Relaxed crystal structures

Ba4CaTi5O15 (Cm), relaxed in r2SCAN:
{"group": "Cm", "cell": {"a": 16.793, "b": 5.658, "c": 6.931, "beta": 104.73}, "sites": [["Ca", "2a", -0.0127, 0, 0.9585], ["Ba", "2a", 0.1972, 0, 0.8038], ["Ba", "2a", 0.3971, 0, 0.5983], ["Ba", "2a", 0.5977, 0, 0.4035], ["Ba", "2a", 0.7984, 0, 0.2], ["Ti", "2a", -0.0052, 0, 0.485], ["Ti", "2a", 0.1914, 0, 0.2885], ["Ti", "2a", 0.3961, 0, 0.091], ["Ti", "2a", 0.5919, 0, 0.8968], ["Ti", "2a", 0.7941, 0, 0.691], ["O", "2a", 0.1028, 0, 0.4194], ["O", "2a", 0.3015, 0, 0.2058], ["O", "2a", 0.5027, 0, 0.0168], ["O", "2a", 0.7029, 0, 0.8141], ["O", "2a", 0.9043, 0, 0.6178], ["O", "4b", 0.1501, 0.2444, 0.1162], ["O", "4b", 0.3578, 0.2505, 0.9155], ["O", "4b", 0.55, 0.249, 0.724], ["O", "4b", 0.7526, 0.2447, 0.5152], ["O", "4b", 0.9527, 0.2444, 0.3127]]}

Ba4CaTi5O15 (P4/mmm), relaxed in r2SCAN+U:
{"group": "P4/mmm", "cell": {"a": 3.971, "c": 19.843}, "sites": [["Ba", "2g", 0, 0, 0.1961], ["Ba", "2g", 0, 0, 0.3988], ["Ca", "1a", 0, 0, 0], ["Ti", "1d", 0.5, 0.5, 0.5], ["Ti", "2h", 0.5, 0.5, 0.095], ["Ti", "2h", 0.5, 0.5, 0.2976], ["O", "1c", 0.5, 0.5, 0], ["O", "2e", 0, 0.5, 0.5], ["O", "2h", 0.5, 0.5, 0.1967], ["O", "2h", 0.5, 0.5, 0.3988], ["O", "4i", 0, 0.5, 0.0926], ["O", "4i", 0, 0.5, 0.2975]]}
